Relaxed point defects in Zr7Lu8N6 (P-31m)

Each is one defect in a periodic cell, named by the atoms that it adds and removes. Nearby atoms may have rearranged, and its site needn't be the most stable one. Unless it was free, the lattice is the bulk crystal's, which may come from another functional.

One N vacancy (Lu24N17Zr21), relaxed in r2SCAN:
62
Lattice="-8.6327 -4.9841 0 8.6327 -4.9841 0 0 0 13.432" pbc="T T T"
Lu -2.881 -8.296 0.003
Zr -8.629 -4.984 0.012
Lu -2.881 -1.672 0.003
N 0.95 -8.338 1.364
N -1.931 -6.622 1.362
N 3.82 -6.626 1.368
N 0.986 -4.984 1.376
N 6.739 -4.984 1.364
N -1.931 -3.347 1.362
N 3.82 -3.342 1.368
N 0.95 -1.63 1.364
Lu -0.97 -8.295 2.649
Lu 1.916 -6.662 2.647
Lu -0.972 -4.984 2.642
Lu 4.796 -4.984 2.644
Lu 1.916 -3.307 2.647
Lu -0.97 -1.673 2.649
Lu -3.826 -6.686 2.71
Lu -6.791 -4.984 2.741
Lu -3.826 -3.282 2.71
Zr -4.797 -4.984 5.412
Zr 0.952 -8.304 5.514
Zr -1.918 -6.642 5.51
Zr 3.837 -6.639 5.51
Zr 0.963 -4.984 5.508
Zr 6.717 -4.984 5.478
Zr -1.918 -3.326 5.51
Zr 3.837 -3.329 5.51
Zr 0.952 -1.664 5.514
Zr -0.967 -8.323 7.922
Zr -3.853 -6.616 7.929
Zr 1.913 -6.633 7.941
Zr -6.687 -4.984 7.932
Zr -0.951 -4.984 7.943
Zr 4.806 -4.984 7.922
Zr -3.853 -3.352 7.929
Zr 1.913 -3.336 7.941
Zr -0.967 -1.646 7.922
Lu 0.957 -8.304 10.77
Lu -1.908 -6.66 10.757
Lu 3.849 -6.646 10.766
Lu -4.798 -4.984 10.786
Lu 0.96 -4.984 10.784
Lu 6.708 -4.984 10.783
Lu -1.908 -3.309 10.757
Lu 3.849 -3.322 10.766
Lu 0.957 -1.664 10.77
N -0.943 -8.329 12.06
N -3.819 -6.616 12.058
N 1.944 -6.639 12.075
N -6.739 -4.984 12.061
N -0.992 -4.984 12.074
N 4.765 -4.984 12.062
N -3.819 -3.352 12.058
N 1.944 -3.329 12.075
N -0.943 -1.639 12.06
Lu 2.85 -8.264 13.406
Lu -0.001 -6.645 13.428
Zr -2.799 -4.984 13.379
Zr 2.879 -4.984 13.428
Lu -0.001 -3.323 13.428
Lu 2.85 -1.704 13.406
